Relaxed structures from a DFT study of the etch step (*Si)2(*SiH)Ge(OH) + H2O(g) + H2O(g) → (*Si)(*SiH)Ge(OH)2 + *SiH + H2O(g) (H2O breaking the Ge-Si back bond, with a second H2O as the proton's relay) on Si0.5Ge0.5(100)-(2×1), with one H on each dimer atom

They can include metastable forms, forms that only their symmetry keeps from distorting, and reference structures, such as a clean host or a free molecule. Many lattices were held, and may come from another functional. Learned potentials proposed many of the starting structures, and made any amorphous part.

A slab (28 Ge, 24 H, 1 O and 28 Si atoms), relaxed in r2SCAN+rVV10 with the first 32 atoms held:
81
Lattice="11.0667 0 0 0 11.0667 0 0 0 27.5" pbc="T T F"
H 3.598 0.842 6.015
H 9.121 0.841 6.005
H 4.704 1.916 6.021
H 10.257 1.954 6.036
H 0.807 3.582 6.037
H 6.372 3.599 6.017
H 1.93 4.685 6.029
H 7.483 4.721 6.046
H 9.133 6.326 6.044
H 3.584 6.371 6
H 4.724 7.489 6.036
H 10.237 7.505 6.044
H 0.831 9.102 6.049
H 6.342 9.119 6.042
H 1.928 10.234 6.017
H 7.467 10.225 6.018
Ge 2.767 0 6.959
Ge 8.3 0 6.959
Si 0 2.767 6.959
Ge 5.533 2.767 6.959
Ge 2.767 5.533 6.959
Si 8.3 5.533 6.959
Si 0 8.3 6.959
Si 5.533 8.3 6.959
Si 1.383 1.383 8.343
Ge 6.917 1.383 8.343
Si 4.15 4.15 8.343
Ge 9.683 4.15 8.343
Si 1.383 6.917 8.343
Si 6.917 6.917 8.343
Ge 4.15 9.683 8.343
Ge 9.683 9.683 8.343
Si 2.722 2.809 9.673
Si 0.054 5.513 9.706
Ge 5.531 5.536 9.727
Ge 2.749 8.282 9.745
Si 8.254 8.303 9.689
Si 5.549 11.047 9.719
Ge 11.064 0.046 9.765
Ge 8.332 2.743 9.791
Ge 4.115 1.386 10.99
Ge 9.665 6.902 10.99
Si 1.367 4.125 11.138
Si 6.935 4.167 11.067
Si 1.393 9.704 11.068
Si 9.717 1.402 11.234
Ge 4.155 6.922 11.226
Ge 6.904 9.667 11.177
Ge 5.533 2.779 12.374
Si 8.281 5.543 12.366
Ge 11.047 8.325 12.379
Si 2.768 11.056 12.367
Ge 8.337 0 12.641
Si 0.04 2.76 12.584
Ge 2.727 5.492 12.623
Si 5.527 8.307 12.648
Si 1.458 1.285 13.83
Si 6.973 6.836 13.84
Si 4.078 9.776 13.849
Ge 6.824 1.438 13.945
Ge 9.637 4.233 13.862
Ge 1.286 6.983 13.943
Si 9.782 9.632 13.927
Ge 4.222 4.077 13.962
Si 4.996 0.448 15.128
Si 6.068 5.078 15.122
Ge 8.797 7.79 15.101
Ge 2.26 8.878 15.14
Si 0.509 10.601 15.092
Ge 3.258 2.172 15.16
Ge 7.779 3.322 15.174
Si 10.529 6.039 15.152
H 5.348 0.033 16.516
H 5.731 5.5 16.515
H 0.167 11.019 16.481
H 2.824 2.515 16.603
H 8.186 2.986 16.627
H 10.849 5.655 16.557
H 2.666 8.537 16.592
O 8.318 8.346 16.752
H 7.86 7.649 17.234

A slab (28 Ge, 28 H, 3 O and 28 Si atoms), relaxed in r2SCAN+rVV10 with the first 32 atoms held:
87
Lattice="11.0667 0 0 0 11.0667 0 0 0 27.5" pbc="T T F"
H 3.598 0.842 6.015
H 9.121 0.841 6.005
H 4.704 1.916 6.021
H 10.257 1.954 6.036
H 0.807 3.582 6.037
H 6.372 3.599 6.017
H 1.93 4.685 6.029
H 7.483 4.721 6.046
H 9.133 6.326 6.044
H 3.584 6.371 6
H 4.724 7.489 6.036
H 10.237 7.505 6.044
H 0.831 9.102 6.049
H 6.342 9.119 6.042
H 1.928 10.234 6.017
H 7.467 10.225 6.018
Ge 2.767 0 6.959
Ge 8.3 0 6.959
Si 0 2.767 6.959
Ge 5.533 2.767 6.959
Ge 2.767 5.533 6.959
Si 8.3 5.533 6.959
Si 0 8.3 6.959
Si 5.533 8.3 6.959
Si 1.383 1.383 8.343
Ge 6.917 1.383 8.343
Si 4.15 4.15 8.343
Ge 9.683 4.15 8.343
Si 1.383 6.917 8.343
Si 6.917 6.917 8.343
Ge 4.15 9.683 8.343
Ge 9.683 9.683 8.343
Si 2.722 2.807 9.673
Si 0.053 5.51 9.706
Ge 5.535 5.535 9.728
Ge 2.754 8.281 9.744
Si 8.257 8.297 9.691
Si 5.551 11.041 9.718
Ge 11.064 0.047 9.764
Ge 8.331 2.747 9.791
Ge 4.113 1.379 10.985
Ge 9.658 6.888 10.997
Si 1.366 4.124 11.137
Si 6.937 4.17 11.076
Si 1.399 9.705 11.063
Si 9.716 1.406 11.232
Ge 4.166 6.926 11.228
Ge 6.902 9.653 11.177
Ge 5.533 2.769 12.364
Si 8.276 5.544 12.397
Ge 11.061 8.312 12.363
Si 2.773 11.049 12.371
Ge 8.33 0 12.626
Si 0.034 2.765 12.589
Ge 2.735 5.491 12.611
Si 5.535 8.302 12.67
Si 1.459 1.292 13.822
Ge 6.828 1.437 13.938
Ge 4.231 4.08 13.943
Ge 9.631 4.223 13.891
Si 6.963 6.828 13.891
Ge 1.294 6.973 13.934
Si 9.793 9.637 13.891
Si 4.084 9.772 13.863
Si 4.986 0.465 15.116
Ge 3.254 2.19 15.147
Ge 8.845 7.774 15.063
Ge 2.259 8.872 15.133
Si 0.514 10.597 15.069
Ge 7.771 3.304 15.198
Si 6.057 5.052 15.153
Si 10.56 6.024 15.168
H 5.333 0.09 16.52
H 5.644 5.41 16.535
O 5.555 8.203 16.479
H 0.148 11.002 16.462
H 2.823 2.533 16.591
H 8.167 2.909 16.635
H 10.91 5.688 16.573
H 2.627 8.545 16.6
H 6.483 8.39 16.717
O 8.313 8.279 16.772
H 5.034 8.873 16.93
H 8.86 9.005 17.092
O 8.31 5.629 17.642
H 8.299 6.601 17.593
H 7.414 5.394 17.902

A slab (28 Ge, 28 H, 3 O and 28 Si atoms), relaxed in r2SCAN+rVV10 with the first 32 atoms held:
87
Lattice="11.0667 0 0 0 11.0667 0 0 0 27.5" pbc="T T F"
H 3.598 0.842 6.015
H 9.121 0.841 6.005
H 4.704 1.916 6.021
H 10.257 1.954 6.036
H 0.807 3.582 6.037
H 6.372 3.599 6.017
H 1.93 4.685 6.029
H 7.483 4.721 6.046
H 9.133 6.326 6.044
H 3.584 6.371 6
H 4.724 7.489 6.036
H 10.237 7.505 6.044
H 0.831 9.102 6.049
H 6.342 9.119 6.042
H 1.928 10.234 6.017
H 7.467 10.225 6.018
Ge 2.767 0 6.959
Ge 8.3 0 6.959
Si 0 2.767 6.959
Ge 5.533 2.767 6.959
Ge 2.767 5.533 6.959
Si 8.3 5.533 6.959
Si 0 8.3 6.959
Si 5.533 8.3 6.959
Si 1.383 1.383 8.343
Ge 6.917 1.383 8.343
Si 4.15 4.15 8.343
Ge 9.683 4.15 8.343
Si 1.383 6.917 8.343
Si 6.917 6.917 8.343
Ge 4.15 9.683 8.343
Ge 9.683 9.683 8.343
Si 2.724 2.81 9.67
Si 0.051 5.524 9.707
Ge 5.541 5.53 9.718
Ge 2.723 8.294 9.736
Si 8.258 8.304 9.691
Si 5.561 11.045 9.717
Ge 11.063 0.04 9.774
Ge 8.338 2.726 9.8
Ge 4.125 1.385 10.974
Ge 9.673 6.92 11.005
Si 1.363 4.13 11.127
Si 6.948 4.164 11.066
Si 1.378 9.7 11.097
Ge 4.136 6.923 11.167
Ge 6.908 9.655 11.185
Si 9.711 1.369 11.264
Si 2.78 -0.001 12.353
Ge 5.549 2.769 12.363
Si 8.279 5.565 12.362
Ge 11.038 8.32 12.447
Si 0.034 2.772 12.571
Ge 2.757 5.489 12.587
Si 5.47 8.304 12.589
Ge 8.339 11.016 12.712
Si 1.49 1.331 13.788
Si 6.863 6.812 13.761
Si 4.099 9.792 13.834
Ge 4.25 4.089 13.938
Ge 9.624 4.244 13.85
Ge 1.369 6.984 13.939
Ge 6.84 1.449 13.956
Si 9.847 9.64 14.058
H 7.776 7.729 14.494
Si 4.987 0.482 15.107
Ge 3.265 2.213 15.131
Si 6.059 5.089 15.142
Ge 2.3 8.923 15.136
Si 0.593 10.687 15.094
Ge 7.776 3.344 15.182
Si 10.735 5.884 15.191
Ge 9.604 7.944 15.821
O 5.454 8.208 16.29
H 0.291 0.097 16.471
H 5.312 0.087 16.513
H 0.163 5.324 16.487
H 5.706 5.484 16.529
H 6.401 8.115 16.528
H 2.819 2.549 16.572
H 8.203 2.999 16.627
H 2.69 8.584 16.593
H 5.176 9.028 16.712
O 8.107 7.872 16.848
O 10.677 8.537 17.167
H 0.353 7.947 17.338
H 8.412 8.052 17.747

A slab (28 Ge, 28 H, 3 O and 28 Si atoms), relaxed in r2SCAN+rVV10 with the first 32 atoms held:
87
Lattice="11.0667 0 0 0 11.0667 0 0 0 27.5" pbc="T T F"
H 3.598 0.842 6.015
H 9.121 0.841 6.005
H 4.704 1.916 6.021
H 10.257 1.954 6.036
H 0.807 3.582 6.037
H 6.372 3.599 6.017
H 1.93 4.685 6.029
H 7.483 4.721 6.046
H 9.133 6.326 6.044
H 3.584 6.371 6
H 4.724 7.489 6.036
H 10.237 7.505 6.044
H 0.831 9.102 6.049
H 6.342 9.119 6.042
H 1.928 10.234 6.017
H 7.467 10.225 6.018
Ge 2.767 0 6.959
Ge 8.3 0 6.959
Si 0 2.767 6.959
Ge 5.533 2.767 6.959
Ge 2.767 5.533 6.959
Si 8.3 5.533 6.959
Si 0 8.3 6.959
Si 5.533 8.3 6.959
Si 1.383 1.383 8.343
Ge 6.917 1.383 8.343
Si 4.15 4.15 8.343
Ge 9.683 4.15 8.343
Si 1.383 6.917 8.343
Si 6.917 6.917 8.343
Ge 4.15 9.683 8.343
Ge 9.683 9.683 8.343
Si 2.724 2.807 9.672
Si 0.053 5.513 9.705
Ge 5.534 5.537 9.725
Ge 2.752 8.284 9.744
Si 8.256 8.301 9.692
Si 5.551 11.045 9.721
Ge 11.061 0.045 9.764
Ge 8.329 2.743 9.79
Ge 4.116 1.385 10.99
Ge 9.665 6.9 10.995
Si 1.368 4.125 11.132
Si 6.934 4.168 11.068
Si 1.391 9.703 11.065
Si 9.702 1.39 11.232
Ge 4.173 6.937 11.224
Ge 6.908 9.666 11.183
Ge 5.542 2.772 12.373
Si 8.275 5.546 12.372
Ge 11.045 8.331 12.382
Si 2.765 11.054 12.363
Si 0.028 2.752 12.562
Ge 2.742 5.501 12.597
Si 5.542 8.315 12.668
Ge 8.331 11.059 12.664
Si 1.438 1.287 13.809
Ge 9.637 4.216 13.847
Ge 4.228 4.095 13.935
Si 6.982 6.835 13.871
Ge 1.309 6.98 13.92
Si 9.775 9.617 13.949
Si 4.084 9.792 13.856
Ge 6.818 1.435 13.967
Si 4.938 0.511 15.117
Ge 3.212 2.223 15.12
Si 6.062 5.075 15.134
Si 10.584 5.992 15.127
Ge 8.862 7.712 15.107
Ge 2.263 8.882 15.125
Si 0.508 10.601 15.087
Ge 7.778 3.323 15.176
H 5.198 0.173 16.544
H 5.708 5.475 16.527
H 10.903 5.613 16.533
H 0.184 11.02 16.483
H 2.781 2.562 16.566
H 8.196 2.983 16.628
H 2.666 8.537 16.586
O 7.857 10.644 16.617
O 5.853 8.562 16.659
H 6.161 9.484 16.719
O 8.511 8.064 16.86
H 8.314 9.805 16.861
H 7.559 7.918 17.017
H 4.942 8.563 16.973
H 8.178 0.254 17.221

A slab (28 Ge, 28 H, 3 O and 28 Si atoms), relaxed in r2SCAN+rVV10 with the first 32 atoms held:
87
Lattice="11.0667 0 0 0 11.0667 0 0 0 27.5" pbc="T T F"
H 3.598 0.842 6.015
H 9.121 0.841 6.005
H 4.704 1.916 6.021
H 10.257 1.954 6.036
H 0.807 3.582 6.037
H 6.372 3.599 6.017
H 1.93 4.685 6.029
H 7.483 4.721 6.046
H 9.133 6.326 6.044
H 3.584 6.371 6
H 4.724 7.489 6.036
H 10.237 7.505 6.044
H 0.831 9.102 6.049
H 6.342 9.119 6.042
H 1.928 10.234 6.017
H 7.467 10.225 6.018
Ge 2.767 0 6.959
Ge 8.3 0 6.959
Si 0 2.767 6.959
Ge 5.533 2.767 6.959
Ge 2.767 5.533 6.959
Si 8.3 5.533 6.959
Si 0 8.3 6.959
Si 5.533 8.3 6.959
Si 1.383 1.383 8.343
Ge 6.917 1.383 8.343
Si 4.15 4.15 8.343
Ge 9.683 4.15 8.343
Si 1.383 6.917 8.343
Si 6.917 6.917 8.343
Ge 4.15 9.683 8.343
Ge 9.683 9.683 8.343
Si 2.723 2.808 9.674
Si 0.054 5.514 9.706
Ge 5.536 5.533 9.724
Ge 2.752 8.278 9.745
Si 8.256 8.301 9.691
Si 5.552 11.046 9.718
Ge 0 0.043 9.765
Ge 8.334 2.739 9.79
Ge 4.119 1.385 10.987
Ge 9.666 6.9 10.994
Si 1.368 4.127 11.136
Si 6.935 4.162 11.066
Si 1.393 9.697 11.069
Si 9.715 1.395 11.235
Ge 4.161 6.918 11.225
Ge 6.91 9.668 11.18
Ge 5.534 2.776 12.375
Si 8.282 5.537 12.364
Ge 11.039 8.332 12.389
Si 2.774 11.051 12.359
Si 0.039 2.76 12.577
Ge 2.73 5.491 12.623
Si 5.534 8.305 12.647
Ge 8.344 11.061 12.654
Si 1.465 1.288 13.811
Si 6.972 6.825 13.838
Si 4.085 9.774 13.849
Ge 6.833 1.439 13.948
Ge 9.638 4.227 13.863
Ge 1.289 6.986 13.942
Ge 4.227 4.081 13.961
Si 9.777 9.629 13.954
Si 4.99 0.459 15.118
Si 6.065 5.081 15.134
Ge 8.793 7.749 15.105
Ge 2.263 8.884 15.14
Si 0.519 10.613 15.077
Ge 3.252 2.18 15.151
Ge 7.775 3.325 15.177
Si 10.542 6.028 15.156
H 0.229 0.005 16.466
H 5.324 0.048 16.516
H 5.719 5.5 16.522
H 2.81 2.51 16.595
H 8.18 2.984 16.631
H 10.861 5.645 16.562
H 2.659 8.55 16.599
O 8.137 8.142 16.747
H 7.99 9.976 16.754
O 8.376 10.878 16.796
H 7.669 0.388 17.104
H 8.883 8.259 17.374
H 9.748 10.077 17.92
H 11.057 9.292 18.153
O 10.107 9.253 18.298

A slab (28 Ge, 28 H, 3 O and 28 Si atoms), relaxed in r2SCAN+rVV10 with the first 32 atoms held:
87
Lattice="11.0667 0 0 0 11.0667 0 0 0 27.5" pbc="T T F"
H 3.598 0.842 6.015
H 9.121 0.841 6.005
H 4.704 1.916 6.021
H 10.257 1.954 6.036
H 0.807 3.582 6.037
H 6.372 3.599 6.017
H 1.93 4.685 6.029
H 7.483 4.721 6.046
H 9.133 6.326 6.044
H 3.584 6.371 6
H 4.724 7.489 6.036
H 10.237 7.505 6.044
H 0.831 9.102 6.049
H 6.342 9.119 6.042
H 1.928 10.234 6.017
H 7.467 10.225 6.018
Ge 2.767 0 6.959
Ge 8.3 0 6.959
Si 0 2.767 6.959
Ge 5.533 2.767 6.959
Ge 2.767 5.533 6.959
Si 8.3 5.533 6.959
Si 0 8.3 6.959
Si 5.533 8.3 6.959
Si 1.383 1.383 8.343
Ge 6.917 1.383 8.343
Si 4.15 4.15 8.343
Ge 9.683 4.15 8.343
Si 1.383 6.917 8.343
Si 6.917 6.917 8.343
Ge 4.15 9.683 8.343
Ge 9.683 9.683 8.343
Si 2.724 2.805 9.673
Si 0.054 5.512 9.706
Ge 5.534 5.537 9.723
Ge 2.751 8.282 9.745
Si 8.254 8.301 9.69
Si 5.55 11.046 9.72
Ge -0.001 0.044 9.764
Ge 8.333 2.741 9.79
Ge 4.113 1.381 10.992
Ge 9.664 6.901 10.993
Si 1.368 4.123 11.134
Si 6.934 4.166 11.064
Si 1.396 9.704 11.07
Si 9.711 1.392 11.232
Ge 4.168 6.93 11.223
Ge 6.907 9.664 11.18
Ge 5.539 2.774 12.368
Si 8.276 5.543 12.367
Ge 11.04 8.334 12.381
Si 2.775 11.045 12.376
Si 0.04 2.749 12.573
Ge 2.738 5.495 12.605
Si 5.534 8.313 12.662
Ge 8.334 11.062 12.651
Si 1.453 1.28 13.824
Ge 9.632 4.21 13.847
Ge 6.822 1.435 13.947
Ge 4.224 4.082 13.944
Si 6.968 6.83 13.856
Ge 1.309 6.992 13.923
Si 9.782 9.642 13.946
Si 4.089 9.775 13.875
Si 4.974 0.478 15.127
Ge 3.241 2.196 15.143
Si 6.073 5.059 15.121
Si 10.572 6.003 15.118
Ge 8.85 7.73 15.057
Ge 2.262 8.883 15.145
Si 0.512 10.603 15.105
Ge 7.783 3.307 15.177
H 5.31 0.128 16.537
H 5.723 5.454 16.52
H 10.856 5.657 16.545
O 5.61 8.438 16.455
O 8.292 10.933 16.536
H 0.186 11.016 16.497
H 2.809 2.547 16.585
H 8.191 2.977 16.63
H 2.644 8.518 16.599
H 7.374 0.089 16.726
H 6.521 8.233 16.739
H 5.072 7.717 16.798
O 8.346 8.145 16.799
H 8.37 10.005 16.822
H 8.815 7.593 17.435

A slab (28 Ge, 28 H, 3 O and 28 Si atoms), relaxed in r2SCAN+rVV10 with the first 32 atoms held:
87
Lattice="11.0667 0 0 0 11.0667 0 0 0 27.5" pbc="T T F"
H 3.598 0.842 6.015
H 9.121 0.841 6.005
H 4.704 1.916 6.021
H 10.257 1.954 6.036
H 0.807 3.582 6.037
H 6.372 3.599 6.017
H 1.93 4.685 6.029
H 7.483 4.721 6.046
H 9.133 6.326 6.044
H 3.584 6.371 6
H 4.724 7.489 6.036
H 10.237 7.505 6.044
H 0.831 9.102 6.049
H 6.342 9.119 6.042
H 1.928 10.234 6.017
H 7.467 10.225 6.018
Ge 2.767 0 6.959
Ge 8.3 0 6.959
Si 0 2.767 6.959
Ge 5.533 2.767 6.959
Ge 2.767 5.533 6.959
Si 8.3 5.533 6.959
Si 0 8.3 6.959
Si 5.533 8.3 6.959
Si 1.383 1.383 8.343
Ge 6.917 1.383 8.343
Si 4.15 4.15 8.343
Ge 9.683 4.15 8.343
Si 1.383 6.917 8.343
Si 6.917 6.917 8.343
Ge 4.15 9.683 8.343
Ge 9.683 9.683 8.343
Si 2.72 2.808 9.673
Si 0.052 5.509 9.706
Ge 5.535 5.536 9.726
Ge 2.756 8.28 9.743
Si 8.256 8.296 9.69
Si 5.549 11.042 9.718
Ge 11.063 0.05 9.764
Ge 8.33 2.751 9.792
Ge 4.113 1.382 10.982
Ge 9.658 6.889 10.996
Si 1.364 4.124 11.139
Si 6.935 4.173 11.079
Si 1.4 9.705 11.056
Si 9.717 1.411 11.231
Ge 4.16 6.919 11.229
Ge 6.903 9.655 11.175
Ge 5.532 2.767 12.363
Si 8.278 5.545 12.4
Ge 0 8.309 12.355
Si 2.766 11.055 12.363
Ge 8.333 0.003 12.618
Si 0.033 2.769 12.596
Ge 2.732 5.483 12.618
Si 5.533 8.298 12.661
Si 1.459 1.289 13.829
Si 4.077 9.774 13.844
Ge 6.829 1.435 13.932
Ge 4.229 4.069 13.949
Ge 9.625 4.226 13.904
Si 6.963 6.827 13.894
Ge 1.287 6.971 13.935
Si 9.795 9.631 13.869
Si 4.998 0.447 15.115
Ge 8.819 7.809 15.087
Ge 2.258 8.87 15.127
Si 0.507 10.592 15.066
Ge 3.262 2.172 15.155
Ge 7.766 3.295 15.206
Si 6.054 5.046 15.154
Si 10.536 6.049 15.17
H 5.353 0.029 16.504
H 5.63 5.443 16.524
H 0.137 10.992 16.457
H 2.832 2.517 16.599
H 8.163 2.865 16.628
H 10.929 5.695 16.564
H 2.654 8.538 16.586
O 8.353 8.469 16.736
H 8.694 9.365 16.83
O 8.232 5.512 17.439
H 7.52 6.052 17.844
H 7.037 7.982 17.798
H 9.03 5.806 17.89
H 5.584 7.529 18.081
O 6.486 7.438 18.4

A slab (28 Ge, 26 H, 2 O and 28 Si atoms), relaxed in r2SCAN+rVV10 with the first 32 atoms held:
84
Lattice="11.0667 0 0 0 11.0667 0 0 0 27.5" pbc="T T F"
H 3.598 0.842 6.015
H 9.121 0.841 6.005
H 4.704 1.916 6.021
H 10.257 1.954 6.036
H 0.807 3.582 6.037
H 6.372 3.599 6.017
H 1.93 4.685 6.029
H 7.483 4.721 6.046
H 9.133 6.326 6.044
H 3.584 6.371 6
H 4.724 7.489 6.036
H 10.237 7.505 6.044
H 0.831 9.102 6.049
H 6.342 9.119 6.042
H 1.928 10.234 6.017
H 7.467 10.225 6.018
Ge 2.767 0 6.959
Ge 8.3 0 6.959
Si 0 2.767 6.959
Ge 5.533 2.767 6.959
Ge 2.767 5.533 6.959
Si 8.3 5.533 6.959
Si 0 8.3 6.959
Si 5.533 8.3 6.959
Si 1.383 1.383 8.343
Ge 6.917 1.383 8.343
Si 4.15 4.15 8.343
Ge 9.683 4.15 8.343
Si 1.383 6.917 8.343
Si 6.917 6.917 8.343
Ge 4.15 9.683 8.343
Ge 9.683 9.683 8.343
Si 2.724 2.81 9.672
Si 0.054 5.521 9.708
Ge 5.541 5.528 9.718
Ge 2.722 8.292 9.735
Si 8.26 8.304 9.691
Si 5.561 11.046 9.718
Ge 11.063 0.04 9.774
Ge 8.341 2.724 9.799
Ge 4.126 1.387 10.977
Ge 9.677 6.92 11.003
Si 1.363 4.128 11.133
Si 6.948 4.16 11.063
Si 1.377 9.698 11.095
Ge 4.128 6.916 11.166
Ge 6.914 9.662 11.185
Si 9.714 1.371 11.266
Si 2.776 0.002 12.35
Ge 5.552 2.769 12.369
Si 8.286 5.556 12.352
Ge 11.041 8.32 12.448
Si 0.038 2.768 12.58
Ge 2.753 5.487 12.599
Si 5.466 8.305 12.572
Ge 8.349 11.02 12.718
Si 6.871 6.818 13.733
Si 1.497 1.327 13.802
Si 4.095 9.792 13.823
Ge 4.254 4.089 13.948
Ge 9.627 4.248 13.858
Ge 1.362 6.985 13.948
Ge 6.84 1.45 13.963
Si 9.851 9.637 14.063
H 7.771 7.763 14.441
Si 5.002 0.459 15.12
Ge 3.281 2.199 15.142
Si 6.066 5.11 15.135
Ge 2.307 8.915 15.146
Si 0.6 10.679 15.108
Ge 7.775 3.351 15.19
Si 10.711 5.906 15.196
Ge 9.545 7.951 15.823
H 5.336 0.029 16.509
H 0.297 0.092 16.482
H 0.137 5.345 16.494
H 5.697 5.549 16.508
H 2.83 2.538 16.581
H 8.194 3.016 16.64
H 2.742 8.564 16.588
O 8.008 7.851 16.754
O 10.64 8.565 17.145
H 0.166 7.879 17.472
H 8.23 8.114 17.656

A slab (28 Ge, 26 H, 2 O and 28 Si atoms), relaxed in r2SCAN+rVV10 with the first 32 atoms held:
84
Lattice="11.0667 0 0 0 11.0667 0 0 0 27.5" pbc="T T F"
H 3.598 0.842 6.015
H 9.121 0.841 6.005
H 4.704 1.916 6.021
H 10.257 1.954 6.036
H 0.807 3.582 6.037
H 6.372 3.599 6.017
H 1.93 4.685 6.029
H 7.483 4.721 6.046
H 9.133 6.326 6.044
H 3.584 6.371 6
H 4.724 7.489 6.036
H 10.237 7.505 6.044
H 0.831 9.102 6.049
H 6.342 9.119 6.042
H 1.928 10.234 6.017
H 7.467 10.225 6.018
Ge 2.767 0 6.959
Ge 8.3 0 6.959
Si 0 2.767 6.959
Ge 5.533 2.767 6.959
Ge 2.767 5.533 6.959
Si 8.3 5.533 6.959
Si 0 8.3 6.959
Si 5.533 8.3 6.959
Si 1.383 1.383 8.343
Ge 6.917 1.383 8.343
Si 4.15 4.15 8.343
Ge 9.683 4.15 8.343
Si 1.383 6.917 8.343
Si 6.917 6.917 8.343
Ge 4.15 9.683 8.343
Ge 9.683 9.683 8.343
Si 2.719 2.808 9.671
Si 0.043 5.512 9.707
Ge 5.54 5.534 9.734
Si 8.253 8.295 9.692
Si 5.549 11.034 9.717
Ge 0.004 0.038 9.757
Ge 8.319 2.774 9.781
Ge 2.769 8.272 9.753
Ge 4.107 1.368 10.974
Ge 9.639 6.879 11.006
Si 1.361 4.129 11.132
Si 6.938 4.184 11.104
Si 1.395 9.684 11.063
Si 9.721 1.436 11.176
Ge 6.908 9.654 11.184
Ge 4.193 6.921 11.258
Ge 5.518 2.758 12.352
Ge 11.03 8.309 12.36
Si 2.771 11.032 12.36
Si 8.288 5.545 12.45
Ge 8.336 0.068 12.553
Si 0.043 2.741 12.567
Ge 2.712 5.499 12.613
Si 5.577 8.294 12.725
Si 1.451 1.257 13.815
Si 9.804 9.741 13.792
Ge 6.813 1.419 13.918
Ge 4.161 4.022 13.917
Ge 9.641 4.163 13.89
Ge 1.261 6.989 13.938
Si 4.071 9.758 13.861
Si 6.977 6.774 13.999
H 8.851 8.872 14.515
Si 4.991 0.435 15.118
Ge 3.237 2.139 15.147
Si 5.976 4.964 15.109
Ge 2.237 8.877 15.147
Si 0.484 10.601 15.085
Ge 7.747 3.266 15.193
Si 10.682 5.848 15.225
Ge 8.644 7.04 15.82
H 5.356 0.036 16.508
H 0.163 5.308 16.503
H 5.557 5.343 16.495
H 0.105 11.033 16.459
H 2.808 2.506 16.585
H 8.125 2.883 16.637
H 2.631 8.531 16.601
O 8.733 8.575 16.763
O 8.193 5.894 17.156
H 7.261 5.942 17.401
H 8.706 8.315 17.693

A slab (28 Ge, 26 H, 2 O and 28 Si atoms), relaxed in r2SCAN+rVV10 with the first 32 atoms held:
84
Lattice="11.0667 0 0 0 11.0667 0 0 0 27.5" pbc="T T F"
H 3.598 0.842 6.015
H 9.121 0.841 6.005
H 4.704 1.916 6.021
H 10.257 1.954 6.036
H 0.807 3.582 6.037
H 6.372 3.599 6.017
H 1.93 4.685 6.029
H 7.483 4.721 6.046
H 9.133 6.326 6.044
H 3.584 6.371 6
H 4.724 7.489 6.036
H 10.237 7.505 6.044
H 0.831 9.102 6.049
H 6.342 9.119 6.042
H 1.928 10.234 6.017
H 7.467 10.225 6.018
Ge 2.767 0 6.959
Ge 8.3 0 6.959
Si 0 2.767 6.959
Ge 5.533 2.767 6.959
Ge 2.767 5.533 6.959
Si 8.3 5.533 6.959
Si 0 8.3 6.959
Si 5.533 8.3 6.959
Si 1.383 1.383 8.343
Ge 6.917 1.383 8.343
Si 4.15 4.15 8.343
Ge 9.683 4.15 8.343
Si 1.383 6.917 8.343
Si 6.917 6.917 8.343
Ge 4.15 9.683 8.343
Ge 9.683 9.683 8.343
Si 2.723 2.812 9.671
Si 0.054 5.522 9.708
Ge 5.542 5.527 9.718
Ge 2.719 8.294 9.734
Si 8.26 8.304 9.692
Si 5.562 11.047 9.717
Ge 11.063 0.039 9.774
Ge 8.341 2.723 9.802
Ge 4.127 1.388 10.974
Ge 9.679 6.92 11.005
Si 1.362 4.128 11.133
Si 6.95 4.162 11.066
Si 1.373 9.696 11.099
Ge 4.124 6.913 11.16
Ge 6.914 9.662 11.184
Si 9.714 1.368 11.269
Si 2.775 0.003 12.345
Ge 5.552 2.769 12.367
Si 8.289 5.56 12.357
Ge 11.042 8.313 12.457
Si 0.034 2.77 12.58
Ge 2.751 5.487 12.599
Si 5.458 8.305 12.562
Ge 8.349 11.014 12.724
Si 6.865 6.824 13.728
Si 1.496 1.327 13.796
Si 4.086 9.789 13.816
Ge 4.254 4.087 13.944
Ge 9.63 4.252 13.862
Ge 6.842 1.451 13.962
Ge 1.367 6.982 13.96
Si 9.851 9.626 14.079
H 7.742 7.778 14.451
Si 4.999 0.457 15.108
Ge 3.28 2.199 15.14
Si 6.061 5.114 15.128
Si 0.602 10.684 15.11
Ge 7.772 3.356 15.188
Si 10.734 5.886 15.217
Ge 2.308 8.914 15.158
Ge 9.585 7.923 15.853
H 5.334 0.022 16.497
H 0.305 0.117 16.478
H 0.168 5.297 16.495
H 5.689 5.553 16.501
H 2.832 2.534 16.581
H 8.186 3.02 16.64
H 2.769 8.578 16.591
O 8.134 7.616 16.874
H 7.681 8.435 17.105
O 10.756 8.584 17.073
H 10.606 8.165 17.929
